Relaxed structures: Im-3m W(110) on Pm-3m HfIr3(110)

6 cells of W(110) on 2 of HfIr3(110), with [1-1-1] along [1-10]; the film is strained by +1.5% and +1.5% in the plane and −1.0% along its normal. The learned potential PET-MAD placed the film on the substrate, for up to three pairs of terminations. DFT then relaxed up to 6 Å on each side of the interface, with the rest of the substrate held and the rest of the film rigid, and the same atoms of each slab alone.

The interface (10 Hf, 30 Ir and 36 W atoms), relaxed in r2SCAN+rVV10:
76
Lattice="0 5.5522 0 -7.852 0 0 0 0 38.4" pbc="T T F"
Hf -3.926 2.776 6.534
Hf 0 2.776 6.534
Ir -7.851 5.548 6.552
Ir -3.925 5.548 6.552
Ir -5.888 1.383 7.772
Ir -1.962 1.383 7.772
Ir -5.888 4.165 7.769
Ir -1.962 4.165 7.769
Hf -3.929 0 9.234
Hf -0.002 0 9.234
Ir -7.85 2.775 9.179
Ir -3.924 2.775 9.179
Ir -5.889 1.394 10.594
Ir -1.963 1.394 10.594
Ir -5.889 4.156 10.596
Ir -1.963 4.156 10.596
Ir -3.926 0 11.99
Ir 0 0 11.99
Hf -3.926 2.776 11.99
Hf 0 2.776 11.99
Ir -5.889 1.388 13.378
Ir -1.963 1.388 13.378
Ir -5.889 4.164 13.378
Ir -1.963 4.164 13.378
Hf -3.926 0 14.778
Hf 0 0.001 14.77
Ir -3.926 2.777 14.77
Ir 0 2.777 14.784
Ir -5.897 1.399 16.15
Ir -1.951 1.383 16.162
Ir -5.901 4.171 16.162
Ir -1.954 4.156 16.15
Hf -3.926 2.778 17.49
Ir -3.926 0.001 17.579
Ir 0.001 0.001 17.591
Hf 0 2.777 17.56
Ir -5.884 1.139 18.888
Ir -2.033 1.582 18.918
Ir -5.819 3.974 18.919
Ir -1.967 4.417 18.887
W -3.918 1.342 20.809
W -3.933 4.216 20.81
W -1.257 0.376 21.007
W -6.562 2.404 20.954
W -1.29 3.153 20.954
W -6.594 5.181 21.008
W -5.233 0.486 23.102
W -2.632 2.299 23.096
W -5.219 3.259 23.096
W -2.619 5.073 23.102
W 0 1.4 23.17
W -7.851 4.158 23.17
W -1.315 0.469 25.336
W -3.926 1.389 25.324
W -6.532 2.316 25.337
W -1.319 3.243 25.337
W -3.926 4.169 25.324
W -6.537 5.09 25.336
W -5.234 0.466 27.538
W 0 1.391 27.538
W -2.617 2.317 27.538
W -5.234 3.242 27.538
W 0 4.167 27.538
W -2.617 5.093 27.538
W -1.305 0.467 29.744
W -3.922 1.392 29.744
W -6.539 2.317 29.744
W -1.305 3.243 29.744
W -3.922 4.168 29.744
W -6.539 5.093 29.744
W -5.228 0.466 31.867
W -7.845 1.392 31.867
W -2.61 2.317 31.867
W -5.228 3.242 31.867
W -7.845 4.168 31.867
W -2.61 5.093 31.867

The slab of Pm-3m HfIr3(110) alone (10 Hf and 30 Ir atoms), relaxed in r2SCAN+rVV10:
40
Lattice="0 5.5522 0 -7.852 0 0 0 0 25.6" pbc="T T F"
Hf -3.926 2.776 6.668
Hf 0 2.776 6.668
Ir -7.851 5.548 6.686
Ir -3.925 5.548 6.686
Ir -5.888 1.383 7.906
Ir -1.962 1.383 7.906
Ir -5.888 4.165 7.903
Ir -1.962 4.165 7.903
Ir -7.85 2.775 9.313
Ir -3.924 2.775 9.313
Hf -3.929 0 9.368
Hf -0.002 0 9.368
Ir -5.889 1.394 10.728
Ir -1.963 1.394 10.728
Ir -5.889 4.156 10.73
Ir -1.963 4.156 10.73
Ir -3.926 0 12.123
Ir 0 0 12.123
Hf -3.926 2.776 12.123
Hf 0 2.776 12.123
Ir -5.889 1.388 13.512
Ir -1.963 1.388 13.512
Ir -5.889 4.164 13.512
Ir -1.963 4.164 13.512
Hf -3.926 0 14.877
Hf 0 0 14.877
Ir -3.926 2.776 14.896
Ir 0 2.776 14.896
Ir -5.889 1.382 16.288
Ir -1.963 1.382 16.288
Ir -5.889 4.17 16.288
Ir -1.963 4.17 16.288
Ir -3.926 0 17.658
Ir 0 0 17.658
Hf -3.926 2.776 17.674
Hf 0 2.776 17.674
Ir -5.889 1.392 18.937
Ir -1.963 1.392 18.937
Ir -5.889 4.16 18.937
Ir -1.963 4.16 18.937

The strained slab of Im-3m W(110) alone (36 W atoms), relaxed in r2SCAN+rVV10:
36
Lattice="0 5.5522 0 -7.852 0 0 0 0 24" pbc="T T F"
W -1.309 0.469 6.555
W -3.927 1.394 6.555
W -6.544 2.32 6.555
W -1.309 3.246 6.555
W -3.927 4.171 6.554
W -6.544 5.096 6.554
W -5.236 0.468 8.676
W -0.001 1.394 8.676
W -2.618 2.319 8.676
W -5.236 3.244 8.676
W -0.001 4.17 8.676
W -2.618 5.095 8.676
W -1.31 0.469 10.908
W -3.927 1.394 10.908
W -6.545 2.319 10.908
W -1.31 3.245 10.908
W -3.927 4.17 10.908
W -6.544 5.095 10.908
W -5.237 0.469 13.108
W -0.002 1.394 13.108
W -2.619 2.319 13.108
W -5.237 3.245 13.108
W -0.002 4.17 13.108
W -2.619 5.096 13.108
W -1.307 0.469 15.314
W -3.924 1.395 15.314
W -6.542 2.32 15.314
W -1.307 3.246 15.314
W -3.924 4.171 15.314
W -6.542 5.096 15.314
W -5.23 0.469 17.437
W -7.847 1.394 17.437
W -2.613 2.32 17.437
W -5.23 3.245 17.437
W -7.847 4.17 17.437
W -2.613 5.096 17.437

The interface (10 Hf, 30 Ir and 36 W atoms), relaxed in r2SCAN+rVV10:
76
Lattice="0 5.5522 0 -7.852 0 0 0 0 40.32" pbc="T T F"
Ir -5.889 1.401 7.382
Ir -1.963 1.401 7.382
Ir -5.886 4.157 7.381
Ir -1.96 4.157 7.381
Hf -3.926 0.004 8.64
Hf 0 0.004 8.64
Ir -7.849 2.779 8.581
Ir -3.923 2.779 8.581
Ir -5.888 1.38 10.027
Ir -1.962 1.38 10.027
Ir -5.89 4.173 10.027
Ir -1.964 4.173 10.027
Ir -7.85 0.001 11.419
Ir -3.924 0.001 11.419
Hf -3.928 2.778 11.409
Hf -0.002 2.778 11.409
Ir -5.889 1.388 12.8
Ir -1.963 1.388 12.8
Ir -5.889 4.164 12.8
Ir -1.963 4.164 12.8
Hf -3.926 0 14.188
Hf 0 0 14.188
Ir -3.926 2.776 14.188
Ir 0 2.776 14.188
Ir -5.887 1.393 15.588
Ir -1.963 1.394 15.593
Ir -5.89 4.161 15.582
Ir -1.953 4.159 15.591
Hf -3.925 2.804 16.903
Ir -7.85 5.542 16.945
Ir -3.925 0.021 16.952
Hf -0.002 2.757 16.962
Ir -5.894 1.421 18.422
Ir -1.991 1.421 18.39
Ir -5.881 4.14 18.374
Ir -1.945 4.131 18.394
Hf -7.839 0.125 19.58
Hf -3.95 5.405 19.597
Ir -3.932 2.627 19.748
Ir -7.804 2.915 19.866
W -6.265 1.369 21.843
W -6.292 4.185 21.828
W -1.155 2.172 21.901
W -3.706 3.321 22.047
W -1.174 4.985 22.014
W -3.677 0.528 22.171
W -7.627 0.448 24.101
W -7.621 3.211 24.088
W -2.398 1.403 24.215
W -5.057 2.329 24.158
W -2.376 4.152 24.212
W -5.042 5.087 24.178
W -3.718 0.461 26.374
W -6.339 1.383 26.36
W -1.081 2.31 26.375
W -3.722 3.236 26.386
W -6.339 4.16 26.363
W -1.082 5.084 26.363
W -7.638 0.46 28.577
W -2.404 1.385 28.577
W -5.021 2.311 28.577
W -7.638 3.236 28.577
W -2.404 4.162 28.577
W -5.021 5.087 28.577
W -3.709 0.461 30.784
W -6.326 1.386 30.784
W -1.091 2.312 30.784
W -3.709 3.237 30.784
W -6.326 4.162 30.784
W -1.091 5.088 30.784
W -7.632 0.461 32.906
W -2.397 1.386 32.906
W -5.014 2.311 32.906
W -7.632 3.237 32.906
W -2.397 4.162 32.906
W -5.014 5.087 32.906

The slab of Pm-3m HfIr3(110) alone (10 Hf and 30 Ir atoms), relaxed in r2SCAN+rVV10:
40
Lattice="0 5.5522 0 -7.852 0 0 0 0 25.6" pbc="T T F"
Ir -5.889 1.401 6.671
Ir -1.963 1.401 6.671
Ir -5.886 4.157 6.669
Ir -1.96 4.157 6.669
Hf -3.926 0.004 7.928
Hf 0 0.004 7.928
Ir -7.849 2.779 7.869
Ir -3.923 2.779 7.869
Ir -5.888 1.38 9.315
Ir -1.962 1.38 9.315
Ir -5.89 4.173 9.316
Ir -1.964 4.173 9.316
Ir -7.85 0.001 10.707
Ir -3.924 0.001 10.707
Hf -3.928 2.778 10.697
Hf -0.002 2.778 10.697
Ir -5.889 1.388 12.089
Ir -1.963 1.388 12.089
Ir -5.889 4.164 12.089
Ir -1.963 4.164 12.089
Hf -3.926 0 13.477
Hf 0 0 13.477
Ir -3.926 2.776 13.477
Ir 0 2.776 13.477
Ir -5.889 1.386 14.866
Ir -1.963 1.386 14.866
Ir -5.889 4.166 14.866
Ir -1.963 4.166 14.866
Hf -3.926 2.776 16.219
Hf 0 2.776 16.219
Ir -3.926 0 16.291
Ir 0 0 16.291
Ir -5.889 1.402 17.696
Ir -1.963 1.402 17.696
Ir -5.889 4.15 17.696
Ir -1.963 4.15 17.696
Hf -3.926 0 18.926
Hf 0 0 18.926
Ir -3.926 2.776 18.884
Ir 0 2.776 18.884
